Relaxed crystal structures

Ni10Bi11 (C2/m), relaxed in r2SCAN+rVV10:
{"group": "C2/m", "cell": {"a": 11.233, "b": 20.672, "c": 4.132, "beta": 90.09}, "sites": [["Bi", "2a", 0, 0, 0], ["Bi", "4i", 0.3691, 0, 0.2486], ["Bi", "8j", 0.1167, 0.197, 0.2485], ["Bi", "8j", 0.6954, 0.1206, 0.2474], ["Ni", "4i", 0.7852, 0, 0.2547], ["Ni", "8j", 0.1738, 0.072, 0.2541], ["Ni", "8j", 0.9326, 0.1148, 0.2529]]}

NiBi (Ibam), relaxed in r2SCAN+rVV10:
{"group": "Ibam", "cell": {"a": 10.079, "b": 17.22, "c": 4.067}, "sites": [["Bi", "8j", 0.3369, 0.0816, 0], ["Bi", "8j", 0.8684, 0.1924, 0], ["Ni", "8j", 0.0674, 0.0896, 0], ["Ni", "8j", 0.8251, 0.0408, 0]]}

CsNi8Bi8 (P4/m), relaxed in r2SCAN+rVV10:
{"group": "P4/m", "cell": {"a": 9.906, "c": 4.093}, "sites": [["Cs", "1c", 0.5, 0.5, 0], ["Bi", "4j", 0.3477, 0.1111, 0], ["Bi", "4k", 0.1739, 0.3202, 0.5], ["Ni", "4j", 0.0833, 0.1602, 0], ["Ni", "4k", 0.1731, 0.0514, 0.5]]}

MgNi2Bi4 (Fmmm), relaxed in r2SCAN+rVV10:
{"group": "Fmmm", "cell": {"a": 4.004, "b": 12.985, "c": 13.15}, "sites": [["Mg", "4a", 0, 0, 0], ["Ni", "8i", 0, 0, 0.1924], ["Bi", "16m", 0, 0.1291, 0.3598]]}

BaNiBi3 (P63/mmc), relaxed in r2SCAN:
{"group": "P6_3/mmc", "cell": {"a": 7.566, "c": 6.103}, "sites": [["Ba", "2d", "1/3", "2/3", 0.75], ["Ni", "2a", 0, 0, 0], ["Bi", "6h", 0.1655, 0.331, 0.25]]}

NiTlBi3 (P63/mmc), relaxed in r2SCAN:
{"group": "P6_3/mmc", "cell": {"a": 7.331, "c": 5.934}, "sites": [["Tl", "2d", "1/3", "2/3", 0.75], ["Ni", "2a", 0, 0, 0], ["Bi", "6h", 0.1726, 0.3452, 0.25]]}

RbNiBi3 (P63/mmc), relaxed in r2SCAN+rVV10:
{"group": "P6_3/mmc", "cell": {"a": 7.868, "c": 5.647}, "sites": [["Rb", "2d", "1/3", "2/3", 0.75], ["Ni", "2a", 0, 0, 0], ["Bi", "6h", 0.1624, 0.3248, 0.25]]}

CsNi8Bi8 (P422), relaxed in r2SCAN+rVV10:
{"group": "P422", "cell": {"a": 9.953, "c": 4.092}, "sites": [["Cs", "1c", 0.5, 0.5, 0], ["Bi", "8p", 0.3342, 0.1415, 0.2537], ["Ni", "8p", 0.0675, 0.1663, 0.2496]]}

CsNi8Bi8 (Cmmm), relaxed in r2SCAN+rVV10:
{"group": "Cmmm", "cell": {"a": 4.981, "b": 33.498, "c": 4.981}, "sites": [["Cs", "2a", 0, 0, 0], ["Ni", "16r", 0.2504, 0.1497, 0.2502], ["Bi", "4i", 0, 0.4083, 0], ["Bi", "4j", 0, 0.0917, 0.5], ["Bi", "4i", 0, 0.2086, 0], ["Bi", "4j", 0, 0.2913, 0.5]]}
